Relaxed point defects in Nb9Mn2Ge8 (Pnma)

Each is one defect in a periodic cell, named by the atoms that it adds and removes. Nearby atoms may have rearranged, and its site needn't be the most stable one. Unless it was free, the lattice is the bulk crystal's, which may come from another functional.

One Mn vacancy (Ge64Mn15Nb72, net moment 3.2 μB), relaxed in r2SCAN:
151
Lattice="0 -10.5878 0 -13.9951 -10.5878 0 0 -21.1755 -16.8344" pbc="T T T"
Nb -1.708 -30.44 -16.756
Nb -1.719 -25.146 -16.769
Ge -7.829 -35.734 -16.509
Ge -7.9 -30.44 -16.41
Nb -3.46 -33.085 -16.346
Nb -3.46 -27.794 -16.346
Nb -8.795 -33.111 -16.119
Nb -8.795 -27.768 -16.119
Ge -0.668 -27.794 -15.808
Ge -0.668 -22.498 -15.808
Nb -13.29 -35.734 -15.252
Nb -13.222 -30.44 -15.244
Ge -3.838 -30.44 -15.21
Ge -3.832 -25.146 -15.211
Ge -10.941 -37.08 -14.88
Ge -10.941 -34.387 -14.88
Ge -10.819 -31.766 -14.852
Ge -10.819 -29.114 -14.852
Nb -6.152 -31.765 -14.829
Nb -6.152 -29.115 -14.829
Nb -6.148 -26.462 -14.817
Nb -6.148 -23.83 -14.817
Mn -8.89 -25.146 -14.158
Nb -1.875 -29.135 -13.878
Nb -1.875 -26.452 -13.876
Nb -1.875 -23.84 -13.876
Nb -1.875 -21.157 -13.878
Ge -8.163 -33.097 -13.553
Ge -8.163 -27.782 -13.553
Ge -4.141 -27.796 -13.573
Ge -4.141 -22.496 -13.573
Nb -13.026 -33.075 -13.547
Nb -13.026 -27.805 -13.547
Ge -13.831 -35.734 -12.692
Ge -13.836 -30.44 -12.695
Mn -11.294 -30.44 -12.66
Ge -6.977 -30.44 -12.66
Mn -11.289 -25.146 -12.657
Ge -6.844 -25.146 -12.569
Mn -4.297 -25.146 -12.601
Mn -4.344 -19.852 -12.597
Ge -11.136 -33.089 -11.675
Ge -11.136 -27.791 -11.675
Nb -6.042 -27.805 -11.713
Nb -6.042 -22.487 -11.713
Ge -1.163 -22.501 -11.705
Ge -1.163 -17.203 -11.705
Nb -8.879 -26.45 -11.384
Nb -8.879 -23.842 -11.384
Nb -8.876 -29.128 -11.338
Nb -8.876 -21.164 -11.338
Mn -1.891 -25.146 -11.105
Mn -1.889 -19.852 -11.101
Nb -13.156 -31.762 -10.44
Nb -13.156 -29.118 -10.44
Nb -13.156 -26.467 -10.434
Ge -3.94 -26.496 -10.38
Nb -13.156 -23.825 -10.434
Ge -3.94 -23.795 -10.38
Ge -3.941 -21.197 -10.376
Ge -3.941 -18.507 -10.376
Ge -10.849 -30.44 -10.044
Ge -10.839 -25.146 -10.045
Nb -6.29 -25.146 -10.008
Nb -6.303 -19.852 -10.048
Ge -7.672 -27.775 -9.438
Ge -7.672 -22.517 -9.438
Nb -1.812 -22.498 -9.127
Nb -1.812 -17.206 -9.127
Nb -10.466 -27.79 -8.901
Nb -10.466 -22.502 -8.901
Ge -0.842 -19.852 -8.744
Ge -0.843 -14.558 -8.745
Nb -8.726 -25.146 -8.485
Nb -8.728 -19.852 -8.493
Nb -5.276 -22.497 -8.355
Nb -5.276 -17.207 -8.355
Ge -13.161 -27.795 -8.088
Ge -13.161 -22.497 -8.088
Nb -3.543 -19.852 -7.936
Nb -3.54 -14.558 -7.938
Nb -12.191 -25.146 -7.707
Nb -12.188 -19.852 -7.709
Ge -6.325 -19.852 -7.415
Ge -6.326 -14.558 -7.396
Nb -7.711 -22.499 -6.833
Nb -7.711 -17.205 -6.833
Ge -3.163 -17.203 -6.792
Ge -3.163 -11.914 -6.792
Ge -10.059 -23.848 -6.46
Ge -10.06 -21.151 -6.463
Ge -10.06 -18.553 -6.463
Ge -10.059 -15.856 -6.46
Nb -0.845 -18.527 -6.395
Nb -0.844 -15.883 -6.395
Nb -0.844 -13.233 -6.395
Nb -0.845 -10.59 -6.395
Mn -12.108 -22.5 -5.732
Mn -12.108 -17.204 -5.732
Nb -5.125 -21.191 -5.465
Nb -5.125 -18.513 -5.465
Nb -5.125 -15.901 -5.458
Nb -5.125 -13.215 -5.458
Ge -2.862 -14.558 -5.157
Ge -2.862 -9.264 -5.155
Ge -12.829 -25.146 -5.131
Ge -12.831 -19.852 -5.13
Nb -7.958 -19.852 -5.122
Nb -7.956 -14.558 -5.115
Ge -7.157 -17.214 -4.267
Ge -7.157 -11.902 -4.267
Mn -9.706 -22.499 -4.237
Mn -9.706 -17.205 -4.237
Mn -2.708 -17.21 -4.178
Mn -2.708 -11.907 -4.178
Ge -0.159 -11.91 -4.141
Ge -0.159 -6.618 -4.141
Ge -9.852 -19.852 -3.257
Ge -9.857 -14.558 -3.258
Ge -5.831 -14.558 -3.283
Nb -0.956 -14.558 -3.297
Ge -5.835 -9.264 -3.287
Nb -0.961 -9.264 -3.29
Nb -12.117 -21.195 -2.957
Nb -12.117 -18.509 -2.957
Nb -12.116 -15.9 -2.958
Nb -12.116 -13.217 -2.958
Mn -5.105 -17.203 -2.686
Mn -5.105 -11.913 -2.686
Nb -7.835 -18.535 -1.998
Nb -7.842 -15.884 -2.021
Ge -3.058 -13.258 -1.955
Nb -7.842 -13.232 -2.021
Nb -7.835 -10.582 -1.998
Ge -3.058 -5.271 -1.955
Ge -3.059 -10.561 -1.945
Ge -3.059 -7.968 -1.945
Ge -10.157 -17.208 -1.619
Ge -10.157 -11.908 -1.619
Nb -0.709 -11.914 -1.578
Nb -0.709 -6.614 -1.578
Ge -13.315 -19.852 -1.02
Ge -13.316 -14.558 -1.022
Nb -5.187 -14.558 -0.713
Nb -5.209 -9.264 -0.709
Nb -10.526 -14.558 -0.485
Nb -10.533 -9.264 -0.48
Ge -6.154 -11.915 -0.331
Ge -6.154 -6.613 -0.331
Nb -12.259 -17.241 -0.041
Nb -12.259 -11.875 -0.041

One Nb vacancy (Ge64Mn16Nb71, net moment 0.4 μB), relaxed in r2SCAN:
151
Lattice="0 -10.5878 0 -13.9951 -10.5878 0 0 -21.1755 -16.8344" pbc="T T T"
Nb -1.726 -30.425 -16.758
Nb -1.724 -25.144 -16.762
Ge -7.83 -35.734 -16.508
Ge -7.832 -30.439 -16.507
Nb -3.459 -33.08 -16.346
Nb -3.466 -27.792 -16.348
Nb -8.801 -33.089 -16.13
Nb -8.803 -27.793 -16.128
Ge -0.683 -27.782 -15.8
Ge -0.674 -22.496 -15.807
Nb -13.277 -35.741 -15.244
Nb -13.299 -30.434 -15.214
Ge -3.834 -30.437 -15.194
Ge -3.836 -25.146 -15.201
Ge -10.915 -37.079 -14.868
Ge -10.933 -34.38 -14.883
Ge -10.94 -31.786 -14.885
Ge -10.936 -29.09 -14.879
Nb -6.156 -31.761 -14.81
Nb -6.157 -29.117 -14.807
Nb -6.155 -26.468 -14.808
Nb -6.156 -23.823 -14.808
Mn -8.893 -30.444 -14.154
Mn -8.879 -25.132 -14.153
Nb -1.856 -29.131 -13.853
Nb -1.875 -23.834 -13.87
Nb -1.862 -21.15 -13.863
Nb -1.877 -26.447 -13.85
Nb -13.034 -33.093 -13.551
Ge -4.133 -27.801 -13.567
Nb -13.02 -27.741 -13.554
Ge -4.135 -22.491 -13.567
Ge -8.173 -33.078 -13.548
Ge -8.175 -27.799 -13.548
Ge -13.835 -35.731 -12.679
Mn -11.295 -30.467 -12.658
Mn -11.284 -25.119 -12.657
Ge -13.81 -30.363 -12.607
Ge -6.857 -30.439 -12.559
Ge -6.843 -25.148 -12.557
Mn -4.296 -25.138 -12.599
Mn -4.299 -19.857 -12.591
Ge -11.153 -33.079 -11.66
Nb -6.045 -27.791 -11.717
Nb -6.052 -22.498 -11.714
Ge -1.146 -22.481 -11.695
Ge -1.061 -17.334 -11.674
Ge -11.21 -27.891 -11.594
Nb -8.915 -29.134 -11.372
Nb -8.894 -26.448 -11.388
Nb -8.88 -23.839 -11.377
Nb -8.895 -21.154 -11.364
Mn -1.891 -25.115 -11.107
Mn -1.884 -19.868 -11.084
Nb -13.166 -26.571 -10.457
Nb -13.147 -31.683 -10.431
Ge -3.926 -26.498 -10.395
Nb -13.157 -23.829 -10.441
Ge -3.943 -23.794 -10.37
Ge -3.942 -21.196 -10.371
Ge -3.934 -18.503 -10.374
Ge -10.919 -30.36 -10.059
Ge -10.859 -25.154 -10.058
Nb -6.279 -25.153 -10.002
Nb -6.288 -19.834 -10.005
Ge -7.686 -27.791 -9.455
Ge -7.675 -22.5 -9.442
Nb -1.813 -22.501 -9.122
Nb -1.81 -17.176 -9.134
Nb -10.472 -27.757 -8.876
Nb -10.446 -22.514 -8.89
Ge -0.785 -19.805 -8.788
Ge -0.824 -14.565 -8.756
Nb -8.737 -25.151 -8.494
Nb -8.764 -19.854 -8.512
Nb -5.278 -22.492 -8.352
Nb -5.278 -17.203 -8.355
Ge -13.168 -27.866 -8.181
Ge -13.158 -22.499 -8.105
Nb -3.518 -19.856 -7.942
Nb -3.524 -14.57 -7.944
Nb -12.194 -25.146 -7.715
Nb -12.181 -19.887 -7.719
Ge -6.341 -19.853 -7.403
Ge -6.328 -14.557 -7.398
Nb -7.714 -22.504 -6.839
Nb -7.714 -17.199 -6.849
Ge -3.155 -17.207 -6.797
Ge -3.161 -11.915 -6.795
Ge -10.066 -23.847 -6.458
Ge -10.061 -21.15 -6.456
Ge -10.049 -18.548 -6.461
Nb -0.827 -18.526 -6.433
Ge -10.062 -15.85 -6.448
Nb -0.83 -15.887 -6.406
Nb -0.838 -13.232 -6.401
Nb -0.849 -10.588 -6.412
Mn -12.116 -17.205 -5.776
Mn -12.109 -22.485 -5.74
Nb -5.121 -21.191 -5.469
Nb -5.124 -18.51 -5.469
Nb -5.119 -15.9 -5.464
Nb -5.122 -13.215 -5.463
Ge -2.854 -14.563 -5.171
Ge -2.854 -9.252 -5.167
Ge -12.825 -25.144 -5.138
Ge -12.835 -19.852 -5.14
Nb -7.96 -19.852 -5.122
Nb -7.958 -14.553 -5.123
Ge -7.158 -17.203 -4.282
Ge -7.155 -11.908 -4.277
Mn -9.705 -22.502 -4.234
Mn -9.708 -17.205 -4.236
Mn -2.704 -17.209 -4.185
Mn -2.706 -11.909 -4.184
Ge -0.155 -6.624 -4.154
Ge -0.16 -11.908 -4.149
Ge -9.858 -19.853 -3.258
Ge -9.858 -14.558 -3.257
Ge -5.829 -14.558 -3.287
Nb -0.957 -14.558 -3.301
Ge -5.828 -9.261 -3.289
Nb -0.96 -9.266 -3.294
Nb -12.124 -21.191 -2.956
Nb -12.122 -18.512 -2.958
Nb -12.123 -15.899 -2.96
Nb -12.121 -13.215 -2.959
Mn -5.109 -17.203 -2.686
Mn -5.108 -11.911 -2.685
Nb -7.839 -18.525 -2.022
Nb -7.838 -15.883 -2.022
Ge -3.058 -13.258 -1.955
Nb -7.838 -13.231 -2.021
Nb -7.836 -10.588 -2.021
Ge -3.059 -10.559 -1.953
Ge -3.059 -7.963 -1.956
Ge -3.056 -5.268 -1.957
Ge -10.16 -17.203 -1.625
Ge -10.157 -11.909 -1.627
Nb -0.713 -11.908 -1.58
Nb -0.708 -6.618 -1.579
Ge -13.318 -19.847 -1.007
Ge -13.322 -14.554 -1.022
Nb -5.182 -14.559 -0.706
Nb -5.184 -9.263 -0.706
Nb -10.534 -14.559 -0.479
Nb -10.532 -9.26 -0.482
Ge -6.154 -11.912 -0.326
Ge -6.158 -6.618 -0.326
Nb -12.275 -17.193 -0.06
Nb -12.275 -11.91 -0.069

One Ge vacancy (Ge63Mn16Nb72, net moment 0.2 μB), relaxed in r2SCAN:
151
Lattice="0 -10.5878 0 -13.9951 -10.5878 0 0 -21.1755 -16.8344" pbc="T T T"
Nb -12.162 -38.568 -16.776
Nb -1.706 -30.439 -16.761
Nb -1.712 -25.146 -16.748
Ge -7.832 -35.725 -16.507
Ge -7.861 -30.411 -16.505
Nb -3.451 -33.081 -16.348
Nb -3.456 -27.793 -16.339
Nb -8.776 -27.758 -16.177
Nb -8.799 -33.085 -16.133
Ge -0.647 -27.774 -15.799
Ge -0.659 -22.488 -15.801
Nb -13.245 -35.721 -15.236
Ge -3.832 -30.441 -15.212
Nb -13.256 -30.331 -15.231
Ge -3.839 -25.147 -15.202
Ge -10.927 -37.251 -14.851
Ge -10.961 -31.643 -14.93
Ge -10.914 -34.373 -14.847
Nb -6.152 -31.76 -14.828
Nb -6.15 -29.116 -14.818
Nb -6.167 -26.471 -14.813
Nb -6.155 -23.824 -14.812
Mn -8.891 -30.44 -14.174
Mn -8.904 -25.169 -14.167
Nb -1.884 -29.125 -13.873
Nb -1.872 -26.448 -13.866
Nb -1.871 -23.837 -13.876
Nb -1.872 -21.149 -13.87
Ge -8.173 -33.086 -13.559
Ge -8.236 -27.819 -13.598
Ge -4.144 -27.78 -13.573
Ge -4.137 -22.496 -13.576
Nb -13.043 -33.095 -13.528
Nb -13.092 -27.768 -13.511
Ge -13.832 -35.729 -12.687
Ge -13.839 -30.429 -12.687
Mn -11.316 -30.449 -12.654
Mn -11.29 -25.159 -12.663
Ge -6.844 -30.444 -12.568
Ge -6.851 -25.149 -12.565
Mn -4.3 -25.137 -12.594
Mn -4.293 -19.854 -12.599
Ge -11.146 -33.087 -11.676
Ge -11.15 -27.808 -11.73
Nb -6.066 -27.797 -11.741
Nb -6.042 -22.504 -11.72
Ge -1.174 -22.501 -11.697
Ge -1.186 -17.205 -11.683
Nb -8.892 -29.135 -11.4
Nb -8.884 -26.449 -11.389
Nb -8.881 -23.841 -11.38
Nb -8.882 -21.155 -11.387
Mn -1.893 -25.145 -11.096
Mn -1.896 -19.851 -11.094
Nb -13.17 -31.762 -10.425
Nb -13.161 -29.116 -10.429
Nb -13.154 -26.471 -10.43
Ge -3.948 -26.495 -10.375
Nb -13.16 -23.824 -10.432
Ge -3.939 -23.797 -10.37
Ge -3.942 -21.201 -10.374
Ge -3.948 -18.501 -10.374
Ge -10.843 -30.445 -10.043
Ge -10.841 -25.151 -10.048
Nb -6.289 -25.144 -10.002
Nb -6.29 -19.854 -10.004
Ge -7.68 -27.8 -9.455
Ge -7.675 -22.497 -9.448
Nb -1.81 -22.499 -9.118
Nb -1.817 -17.206 -9.119
Nb -10.471 -27.796 -8.925
Nb -10.465 -22.504 -8.901
Ge -0.844 -19.851 -8.733
Ge -0.84 -14.56 -8.736
Nb -8.725 -25.146 -8.491
Nb -8.724 -19.853 -8.489
Nb -5.276 -22.5 -8.351
Nb -5.28 -17.203 -8.354
Ge -13.16 -27.793 -8.081
Ge -13.159 -22.502 -8.08
Nb -3.536 -19.855 -7.93
Nb -3.533 -14.559 -7.926
Nb -12.187 -25.145 -7.704
Nb -12.189 -19.855 -7.703
Ge -6.325 -19.853 -7.396
Ge -6.326 -14.56 -7.394
Nb -7.711 -22.504 -6.839
Nb -7.714 -17.207 -6.845
Ge -3.161 -17.208 -6.79
Ge -3.158 -11.914 -6.788
Ge -10.059 -23.85 -6.461
Ge -10.056 -21.151 -6.463
Ge -10.061 -18.551 -6.47
Ge -10.057 -15.858 -6.468
Nb -0.838 -18.528 -6.382
Nb -0.843 -15.885 -6.384
Nb -0.838 -13.235 -6.385
Nb -0.842 -10.591 -6.385
Mn -12.106 -22.499 -5.728
Mn -12.106 -17.2 -5.724
Nb -5.118 -21.194 -5.461
Nb -5.119 -18.511 -5.46
Nb -5.116 -15.899 -5.458
Nb -5.118 -13.217 -5.459
Ge -12.822 -25.158 -5.121
Ge -12.822 -19.855 -5.126
Nb -7.952 -19.848 -5.124
Nb -7.956 -14.556 -5.122
Ge -2.856 -14.556 -5.142
Ge -2.857 -9.264 -5.146
Ge -7.151 -17.198 -4.282
Ge -7.153 -11.908 -4.275
Mn -9.701 -22.505 -4.235
Mn -9.698 -17.204 -4.238
Mn -2.699 -17.209 -4.173
Mn -2.701 -11.913 -4.173
Ge -0.152 -11.914 -4.132
Ge -0.151 -6.617 -4.128
Ge -9.847 -19.854 -3.27
Ge -5.825 -14.555 -3.284
Nb -0.95 -14.564 -3.28
Ge -5.821 -9.267 -3.288
Nb -0.948 -9.265 -3.286
Ge -9.852 -14.558 -3.245
Nb -12.105 -21.201 -2.957
Nb -12.113 -18.518 -2.942
Nb -12.11 -15.905 -2.933
Nb -12.118 -13.223 -2.943
Mn -5.098 -17.204 -2.688
Mn -5.102 -11.913 -2.683
Nb -7.828 -18.525 -2.035
Nb -7.829 -15.882 -2.014
Nb -7.836 -13.229 -2.02
Nb -7.826 -10.586 -2.015
Ge -3.049 -13.26 -1.945
Ge -3.051 -10.56 -1.947
Ge -3.045 -7.962 -1.942
Ge -3.042 -5.273 -1.943
Ge -10.155 -17.205 -1.619
Ge -10.155 -11.911 -1.623
Nb -0.703 -11.906 -1.57
Nb -0.691 -6.621 -1.561
Ge -13.292 -19.885 -1.009
Ge -13.309 -14.571 -1.002
Nb -5.174 -14.56 -0.708
Nb -5.189 -9.265 -0.709
Nb -10.524 -14.541 -0.453
Nb -10.507 -9.258 -0.521
Ge -6.151 -11.913 -0.329
Ge -6.139 -6.619 -0.333
Nb -12.249 -11.946 -0.036
